Relaxed surfaces of GeCu2Sb2S6 (I-42m)

Miller indices refer to the conventional cell with roughly a = 10.2 Å, c = 10.2 Å. A slab's termination, or an adsorbate's site, needn't be the most stable one. Unless it was free, the lattice is the bulk crystal's, which may come from another functional.

A (103) slab (16 Cu, 8 Ge, 48 S and 16 Sb atoms), relaxed in r2SCAN+rVV10 with the first 49 atoms held:
88
Lattice="9.9318 0 0 4.9659 15.8334 0 0 0 30.2038" pbc="T T F"
S 11.148 13.2 11.327
S 6.373 5.095 11.356
S 6.047 13.023 11.401
Sb 2.214 6.489 11.883
S 3.559 3.061 12.088
S 8.525 10.692 12.241
Cu 7.314 14.793 12.164
Cu 12.55 14.793 12.164
Sb 7.18 7.264 12.446
S 1.081 0.729 12.928
S 6.182 0.553 13.002
Ge 4.966 4.54 13.005
S 11.338 8.658 12.973
Cu 9.932 12.33 13.051
Sb 7.718 2.323 13.382
S 3.885 6.326 13.812
S 8.716 14.099 13.825
S 8.716 6.143 13.867
S 13.817 13.916 13.88
Sb 2.752 2.085 14.311
Cu 9.932 7.912 14.641
S 1.216 3.855 14.691
S 11.338 11.584 14.72
Ge 4.966 15.701 14.687
S 6.047 3.679 14.765
Sb 7.18 12.977 15.246
Cu 2.618 5.448 15.528
Cu 7.314 5.448 15.528
S 8.525 9.55 15.452
S 8.525 1.347 15.604
Sb 12.145 13.753 15.81
S 6.047 7.218 16.291
S 6.373 15.146 16.336
Cu 9.932 2.985 16.415
S 11.148 7.042 16.365
Ge 9.932 11.029 16.369
Sb 12.684 8.812 16.746
S 3.885 4.571 17.244
S 8.716 4.754 17.189
S 13.682 12.631 17.231
S 8.851 12.814 17.176
Sb 7.718 8.574 17.674
Cu 4.966 14.4 18.005
S 1.407 2.239 18.083
Ge 4.966 6.356 18.051
S 11.013 10.167 18.129
S 6.182 10.343 18.055
Sb 7.18 3.632 18.61
S 8.525 0.205 18.816
S 4.242 8.579 7.317
S 5.777 7.158 7.853
S 6.263 14.471 8.006
Cu 4.764 10.479 8.305
S 6.96 10.402 8.73
S 13.472 12.258 8.718
Cu 2.825 8.79 8.978
Cu 7.227 8.213 9.137
Sb 1.498 0.665 9.391
S 11.007 10.06 9.511
Ge 4.896 13.794 9.609
Cu 5.384 6.416 9.871
Sb 8.012 12.051 10.063
S 8.482 15.6 10.352
S 13.93 15.643 10.38
S 8.802 7.444 10.477
S 3.787 7.727 10.666
Sb 12.651 11.393 10.944
Ge 9.922 9.216 11.304
Cu 4.569 1.144 11.653
Sb 1.903 4.591 18.822
Cu 7.684 11.843 18.944
S 3.482 7.75 18.982
Cu 12.289 12.142 18.953
Cu 4.527 9.688 19.344
S 6.322 5.757 19.683
S 6.292 13.501 19.708
S 10.988 13.918 19.695
Ge 9.916 1.71 19.762
Sb 7.703 15.428 20.162
S 8.821 3.459 20.515
Sb 13.4 14.168 20.532
S 13.36 11.043 20.675
S 9.001 11.197 20.753
S 1.051 0.839 21.48
Ge 9.886 13.105 21.494
Sb 11.298 10.276 21.739
S 8.558 14.623 22.341
S 11.255 12.345 23.061
